Relaxed crystal structures

MgV8O20 (Pm), relaxed in r2SCAN+rVV10:
{"group": "Pm", "cell": {"a": 9.77, "b": 3.566, "c": 10.154, "beta": 90.19}, "sites": [["Mg", "1a", -0.001, 0, 0.0063], ["V", "1a", 0.0815, 0, 0.3993], ["V", "1a", 0.272, 0, 0.7528], ["V", "1a", 0.583, 0, 0.6689], ["V", "1a", 0.7764, 0, 0.2876], ["V", "1b", 0.0183, 0.5, 0.7656], ["V", "1b", 0.2161, 0.5, 0.1922], ["V", "1b", 0.5247, 0.5, 0.2645], ["V", "1b", 0.715, 0.5, 0.8769], ["O", "1a", 0.0681, 0, 0.8171], ["O", "1a", 0.1445, 0, 0.5439], ["O", "1a", 0.2154, 0, 0.2492], ["O", "1a", 0.3524, 0, 0.8874], ["O", "1a", 0.4053, 0, 0.635], ["O", "1a", 0.5822, 0, 0.2386], ["O", "1a", 0.6555, 0, 0.5308], ["O", "1a", 0.7178, 0, 0.818], ["O", "1a", 0.8724, 0, 0.1562], ["O", "1a", 0.9043, 0, 0.4152], ["O", "1b", 0.0925, 0.5, 0.342], ["O", "1b", 0.1156, 0.5, 0.0576], ["O", "1b", 0.2153, 0.5, 0.7308], ["O", "1b", 0.3891, 0.5, 0.1455], ["O", "1b", 0.4401, 0.5, 0.3963], ["O", "1b", 0.5843, 0.5, 0.7304], ["O", "1b", 0.6423, 0.5, 0.015], ["O", "1b", 0.7275, 0.5, 0.3118], ["O", "1b", 0.8978, 0.5, 0.9135], ["O", "1b", 0.9174, 0.5, 0.6449]]}

Tl2V2O7 (Fd-3m), relaxed in r2SCAN+rVV10:
{"group": "Fd-3m", "origin": 2, "cell": {"a": 10.085}, "sites": [["Tl", "16d", 0.5, 0.5, 0.5], ["V", "16c", 0, 0, 0], ["O", "48f", 0.3118, 0.125, 0.125], ["O", "8b", 0.375, 0.375, 0.375]]}

Rh3V2O10 (P42/mnm), relaxed in r2SCAN+rVV10:
{"group": "P4_2/mnm", "cell": {"a": 4.525, "c": 14.744}, "sites": [["Rh", "2a", 0, 0, 0], ["V", "4e", 0, 0, 0.202], ["Rh", "4e", 0, 0, 0.3961], ["O", "4f", 0.3048, 0.3048, 0], ["O", "8j", 0.2974, 0.2974, 0.2088], ["O", "8j", 0.3094, 0.3094, 0.3922]]}

Nb2VO3 (P4/mmm), relaxed in r2SCAN+rVV10:
{"group": "P4/mmm", "cell": {"a": 4.151, "c": 4.105}, "sites": [["V", "1c", 0.5, 0.5, 0], ["Nb", "2e", 0, 0.5, 0.5], ["O", "2f", 0, 0.5, 0], ["O", "1b", 0, 0, 0.5]]}

Pd3V2O10 (P42/mnm), relaxed in r2SCAN+rVV10:
{"group": "P4_2/mnm", "cell": {"a": 4.503, "c": 15.103}, "sites": [["Pd", "2a", 0, 0, 0], ["Pd", "4e", 0, 0, 0.2005], ["V", "4e", 0, 0, 0.4009], ["O", "4f", 0.3124, 0.3124, 0], ["O", "8j", 0.3108, 0.3108, 0.1953], ["O", "8j", 0.2977, 0.2977, 0.4007]]}

Ru3V2O10 (P42/mnm), relaxed in r2SCAN+rVV10:
{"group": "P4_2/mnm", "cell": {"a": 4.611, "c": 14.2}, "sites": [["Ru", "2a", 0, 0, 0], ["Ru", "4e", 0, 0, 0.2033], ["V", "4e", 0, 0, 0.3952], ["O", "4f", 0.3112, 0.3112, 0], ["O", "8j", 0.2929, 0.2929, 0.1949], ["O", "8j", 0.2913, 0.2913, 0.4003]]}

Rh3V2O10 (P-421m), relaxed in r2SCAN+rVV10:
{"group": "P-42_1m", "cell": {"a": 4.514, "c": 14.794}, "sites": [["V", "2c", 0, 0.5, 0.0495], ["Rh", "2c", 0, 0.5, 0.2481], ["Rh", "2c", 0, 0.5, 0.4507], ["V", "2c", 0, 0.5, 0.6509], ["Rh", "2c", 0, 0.5, 0.853], ["O", "4e", 0.2995, 0.7995, 0.0421], ["O", "4e", 0.3076, 0.8076, 0.2538], ["O", "4e", 0.3056, 0.8056, 0.4432], ["O", "4e", 0.2999, 0.7999, 0.6507], ["O", "4e", 0.3068, 0.8068, 0.8587]]}

Rh5V3O16 (Cmmm), relaxed in r2SCAN+rVV10:
{"group": "Cmmm", "cell": {"a": 6.378, "b": 6.343, "c": 11.923}, "sites": [["Rh", "4k", 0, 0, 0.127], ["Rh", "4k", 0, 0, 0.3761], ["Rh", "2b", 0.5, 0, 0], ["V", "4l", 0, 0.5, 0.2515], ["V", "2c", 0.5, 0, 0.5], ["O", "8o", 0.3083, 0, 0.1345], ["O", "8o", 0.3102, 0, 0.3754], ["O", "4i", 0, 0.1963, 0], ["O", "8n", 0, 0.2034, 0.2523], ["O", "4j", 0, 0.2063, 0.5]]}

Rh3V2O10 (P21/c), relaxed in r2SCAN+rVV10:
{"group": "P2_1/c", "cell": {"a": 14.724, "b": 4.525, "c": 5.465, "beta": 123.54}, "sites": [["Rh", "2a", 0, 0, 0], ["V", "4e", 0.1984, 0.0092, 0.0607], ["Rh", "4e", 0.3979, 0.0035, 0.0129], ["O", "4e", 0.0689, 0.3011, 0.3114], ["O", "4e", 0.2542, 0.2936, 0.3305], ["O", "4e", 0.4599, 0.3107, 0.308], ["O", "4e", 0.6704, 0.3195, 0.2928], ["O", "4e", 0.8563, 0.2832, 0.2935]]}

Rh3V2O10 (P21/c), relaxed in r2SCAN+rVV10:
{"group": "P2_1/c", "cell": {"a": 7.772, "b": 7.815, "c": 7.288, "beta": 120.95}, "sites": [["Rh", "2a", 0, 0, 0], ["Rh", "4e", 0.2404, 0.2579, -0.0171], ["V", "4e", 0.742, 0.3701, 0.7474], ["O", "4e", 0.219, 0.1511, 0.2193], ["O", "4e", 0.9416, 0.2233, 0.8451], ["O", "4e", 0.7515, 0.5026, 0.9307], ["O", "4e", 0.7859, 0.5037, 0.5807], ["O", "4e", 0.5305, 0.2548, 0.6189]]}
